Relaxed point defects in TaW2Mo2 (R-3m)

Each is one defect in a periodic cell, named by the atoms that it adds and removes. Nearby atoms may have rearranged, and its site needn't be the most stable one. Unless it was free, the lattice is the bulk crystal's, which may come from another functional.

Cu in place of one Ta atom (CuMo22Ta10W22), relaxed in r2SCAN:
55
Lattice="-2.2487 -1.2983 9.2059 -8.995 2.5966 -4.6029 2.2487 -9.0882 -4.6029" pbc="T T T"
W -6.746 -6.491 -6.429
Mo -6.744 -3.9 -5.546
Ta -4.504 -5.193 -4.611
Ta -6.75 -1.293 -4.603
Mo -2.246 -6.495 -3.665
Mo -4.491 -2.591 -3.655
Mo -6.757 1.305 -3.661
Mo -6.749 -6.495 -3.648
W -4.501 -7.787 -2.799
W 0.029 -7.804 -2.826
W -6.75 -3.897 -2.799
W -2.245 -3.894 -2.797
W -8.994 0.034 -2.826
W -4.49 -0.003 -2.793
W -4.492 -5.191 -1.805
W 0.003 -5.2 -1.81
W -6.748 -1.294 -1.805
W -2.223 -1.282 -1.78
Mo -6.755 -6.497 -0.944
Mo -2.239 -6.497 -0.95
Mo -8.996 -2.585 -0.948
Mo -4.498 -2.595 -0.938
Mo -0.002 -2.588 -0.939
Mo -6.75 1.299 -0.946
Ta -4.503 -7.792 0
Ta 0.005 -7.801 -0.001
Ta -6.751 -3.903 0.001
Ta -2.244 -3.887 -0.001
Ta -9 0.011 0.001
Ta -4.492 0.002 0
Cu 0 0 0
Mo -2.245 -9.089 0.946
Mo -8.993 -5.202 0.939
Mo -4.497 -5.195 0.938
Mo 0.001 -5.204 0.948
Mo -6.756 -1.293 0.95
Mo -2.24 -1.293 0.944
W -6.772 -6.507 1.78
W -2.247 -6.495 1.805
W -8.998 -2.59 1.81
W -4.503 -2.599 1.805
W -4.505 -7.787 2.793
W -0.001 -7.824 2.826
W -6.75 -3.896 2.797
W -2.245 -3.893 2.799
W -9.024 0.014 2.826
W -4.494 -0.003 2.799
Mo -2.246 -1.295 3.648
Mo -2.238 -9.095 3.661
Mo -4.504 -5.199 3.655
Mo -6.749 -1.295 3.665
Ta -2.245 -6.497 4.603
Ta -4.49 -2.597 4.611
Mo -2.251 -3.89 5.546
W -2.249 -1.299 6.429

Cu in place of one W atom (CuMo22Ta11W21), relaxed in r2SCAN:
55
Lattice="-2.2487 -1.2983 9.2059 -8.995 2.5966 -4.6029 2.2487 -9.0882 -4.6029" pbc="T T T"
Ta -6.746 -6.494 -9.178
Cu -6.748 -6.489 -6.407
Mo -6.741 -3.881 -5.551
Ta -4.527 -5.211 -4.625
Ta -6.747 -1.291 -4.599
Mo -2.256 -6.487 -3.668
Mo -4.497 -2.598 -3.663
Mo -6.745 -6.49 -3.637
Mo -6.759 1.302 -3.642
W -4.497 -7.79 -2.8
W 0.004 -7.789 -2.808
W -6.743 -3.897 -2.797
W -2.255 -3.903 -2.801
W -8.999 -0.001 -2.805
W -4.494 0.001 -2.795
W -4.498 -5.192 -1.808
W 0.002 -5.197 -1.804
W -6.748 -1.295 -1.803
W -2.24 -1.298 -1.802
Mo -6.75 -6.495 -0.932
Mo -2.242 -6.498 -0.945
Mo -8.996 -2.599 -0.937
Mo -4.491 -2.592 -0.938
Mo -0.003 -2.592 -0.939
Mo -6.74 1.293 -0.947
Ta -4.498 -7.79 0
Ta 0.034 -7.807 -0.023
Ta -6.751 -3.896 -0.001
Ta -2.246 -3.895 0.002
Ta -8.994 0.042 -0.025
Ta -4.488 -0.006 0.006
Mo -2.247 -9.09 0.941
Mo -4.492 -5.192 0.94
Mo 0.002 -5.202 0.936
Mo -6.75 -1.296 0.939
Mo -8.996 -5.206 0.962
Mo -2.238 -1.291 0.961
W -6.747 -6.493 1.794
W -2.241 -6.496 1.799
W -8.997 -2.578 1.798
W -4.505 -2.602 1.805
W -4.501 -7.793 2.8
W -0.002 -7.798 2.796
W -6.75 -3.902 2.799
W -2.246 -3.889 2.797
W -9 0.007 2.796
W -4.495 0.002 2.801
Mo -2.243 -9.088 3.665
Mo -4.501 -5.196 3.658
Mo -6.753 -1.293 3.665
Mo -2.262 -1.303 3.663
Ta -2.249 -6.491 4.605
Ta -4.505 -2.602 4.603
Mo -2.246 -3.896 5.544
W -2.248 -1.295 6.396

Cu in place of one Mo atom (CuMo21Ta11W22), relaxed in r2SCAN:
55
Lattice="-2.2487 -1.2983 9.2059 -8.995 2.5966 -4.6029 2.2487 -9.0882 -4.6029" pbc="T T T"
W -6.747 -6.492 -6.422
Mo -6.748 -3.908 -5.532
Ta -4.519 -5.206 -4.594
Ta -6.748 -1.288 -4.609
Cu -6.746 -6.492 -3.687
Mo -2.254 -6.492 -3.66
Mo -4.501 -2.605 -3.661
Mo -6.746 1.3 -3.665
W -4.49 -7.795 -2.801
W 0.003 -7.791 -2.792
W -6.742 -3.883 -2.802
W -2.253 -3.895 -2.804
W -8.997 0.004 -2.794
W -4.504 0.004 -2.794
W -4.522 -5.209 -1.821
W -0.002 -5.198 -1.803
W -6.752 -1.293 -1.799
W -2.257 -1.304 -1.803
Mo -6.745 -6.489 -0.952
Mo -2.252 -6.486 -0.946
Mo -8.995 -2.6 -0.945
Mo -4.5 -2.595 -0.941
Mo -0.003 -2.601 -0.94
Mo -6.762 1.308 -0.927
Ta -4.498 -7.788 0
Ta 0.024 -7.803 0.015
Ta -6.742 -3.898 0.002
Ta -2.256 -3.902 -0.004
Ta -8.998 0.024 0.015
Ta -4.5 0.002 0.004
Mo -2.244 -9.085 0.942
Mo -8.994 -5.194 0.937
Mo -4.496 -5.193 0.942
Mo 0.001 -5.198 0.942
Mo -6.749 -1.296 0.942
Mo -2.249 -1.301 0.941
W -6.748 -6.494 1.814
W -2.242 -6.497 1.799
W -8.995 -2.6 1.806
W -4.49 -2.591 1.81
W -4.5 -7.786 2.801
W 0.027 -7.801 2.784
W -6.747 -3.898 2.8
W -2.242 -3.894 2.802
W -8.991 0.03 2.783
W -4.488 0 2.808
Mo -2.253 -9.088 3.663
Mo -4.49 -5.191 3.659
Mo -6.744 -1.3 3.662
Mo -2.234 -1.291 3.677
Ta -2.243 -6.496 4.597
Ta -4.499 -2.599 4.606
Mo -2.245 -3.892 5.545
W -2.259 -1.304 6.411
Ta -2.248 -1.296 9.193
